Relaxed structures: I41/amd Sn(101) on Pm-3m TbHg(110)

4 cells of Sn(101) on 4 of TbHg(110), with [1-3-1] along [1-12]; the film is strained by +2.9% and −3.4% in the plane and +0.7% along its normal. The learned potential PET-MAD placed the film on the substrate, for up to three pairs of terminations. DFT then relaxed up to 6 Å on each side of the interface, with the rest of the substrate held and the rest of the film rigid, and the same atoms of each slab alone.

The interface (Hg20Sn40Tb20), relaxed in r2SCAN+rVV10:
80
Lattice="7.3893 5.225 0 -7.3893 5.225 0 0 0 38.4" pbc="T T F"
Hg -1.853 2.604 6.8
Hg 1.842 2.604 6.8
Tb -3.698 5.214 6.826
Tb -0.003 5.214 6.826
Tb 3.691 5.214 6.826
Hg -1.853 7.829 6.8
Hg 1.842 7.829 6.8
Tb -0.003 10.439 6.826
Tb 0.003 2.603 9.43
Hg -5.544 5.221 9.403
Hg -1.85 5.221 9.403
Hg 1.845 5.221 9.403
Hg 5.54 5.221 9.403
Tb -3.692 7.827 9.43
Tb 0.002 7.827 9.43
Tb 3.697 7.827 9.43
Tb 0 0 12.038
Hg -1.847 2.612 12.038
Hg 1.847 2.612 12.038
Tb -3.695 5.225 12.038
Tb 0 5.225 12.038
Tb 3.695 5.225 12.038
Hg -1.847 7.838 12.038
Hg 1.847 7.838 12.038
Tb -3.676 2.618 14.517
Tb 0.052 2.599 14.594
Hg 1.771 5.268 14.608
Tb -3.673 7.81 14.566
Tb -0.071 7.847 14.617
Hg -1.815 5.189 14.68
Hg 5.609 5.229 14.724
Hg -5.605 5.194 14.766
Hg 1.9 7.925 16.883
Hg -1.829 2.521 16.95
Hg 1.956 2.526 16.995
Tb 3.528 5.299 17.174
Hg -2.014 7.897 17.155
Tb -3.553 5.106 17.352
Tb -0.023 5.274 17.387
Tb -7.377 5.225 17.609
Sn 0.893 7.553 19.507
Sn -1.155 3.39 19.651
Sn 4.907 4.751 19.749
Sn -4.959 6.495 19.727
Sn 1.86 4.105 19.8
Sn -1.893 6.314 20.046
Sn 3.694 7.454 20.476
Sn 0.238 10.171 20.824
Sn 1.354 5.768 22.307
Sn -2.47 8.428 22.256
Sn -0.554 2.103 22.448
Sn -4.262 4.513 22.391
Sn -1.382 4.888 23.082
Sn 2.35 2.056 23.276
Sn 4.211 6.054 23.25
Sn 0.411 8.517 23.286
Sn -0.133 0.487 25.143
Sn -3.828 3.1 25.143
Sn 1.714 4.406 25.143
Sn -1.98 7.019 25.143
Sn -0.937 3.272 26.033
Sn 4.605 4.578 26.033
Sn -4.631 5.884 26.033
Sn 0.911 7.191 26.033
Sn 2.2 2.925 27.947
Sn -1.495 5.537 27.947
Sn 4.047 6.844 27.947
Sn 0.353 9.456 27.947
Sn -0.447 1.794 28.886
Sn -4.141 4.407 28.886
Sn 1.401 5.713 28.886
Sn -2.294 8.326 28.886
Sn -1.098 4.197 30.714
Sn 4.444 5.503 30.714
Sn -4.793 6.81 30.714
Sn 0.749 8.116 30.714
Sn -0.045 0.39 31.58
Sn -3.74 3.002 31.58
Sn 1.802 4.308 31.58
Sn -1.892 6.921 31.58

The strained slab of I41/amd Sn(101) alone (Sn40), relaxed in r2SCAN+rVV10:
40
Lattice="7.3893 5.225 0 -7.3893 5.225 0 0 0 25.6" pbc="T T F"
Sn -0.954 3.319 6.887
Sn -4.646 5.951 6.942
Sn 0.887 7.245 6.918
Sn 4.58 4.658 6.978
Sn 1.946 3.424 7.708
Sn -1.729 6.008 7.718
Sn 3.798 7.367 7.707
Sn 0.12 9.947 7.711
Sn -0.525 1.861 9.571
Sn -4.213 4.468 9.601
Sn 1.325 5.777 9.586
Sn -2.364 8.36 9.595
Sn 2.36 2.066 10.477
Sn -1.323 4.674 10.49
Sn 4.22 5.977 10.465
Sn 0.521 8.599 10.482
Sn -0.077 0.431 12.373
Sn -3.772 3.043 12.373
Sn 1.77 4.349 12.373
Sn -1.925 6.962 12.373
Sn -0.881 3.215 13.262
Sn 4.661 4.521 13.262
Sn -4.576 5.827 13.262
Sn 0.966 7.134 13.262
Sn 2.256 2.868 15.176
Sn -1.439 5.481 15.176
Sn 4.103 6.787 15.176
Sn 0.408 9.399 15.176
Sn -0.391 1.737 16.115
Sn -4.086 4.35 16.115
Sn 1.456 5.656 16.115
Sn -2.238 8.269 16.115
Sn -1.042 4.14 17.944
Sn 4.5 5.446 17.944
Sn -4.737 6.753 17.944
Sn 0.805 8.059 17.944
Sn 0.011 0.333 18.809
Sn -3.684 2.945 18.809
Sn 1.858 4.252 18.809
Sn -1.837 6.864 18.809
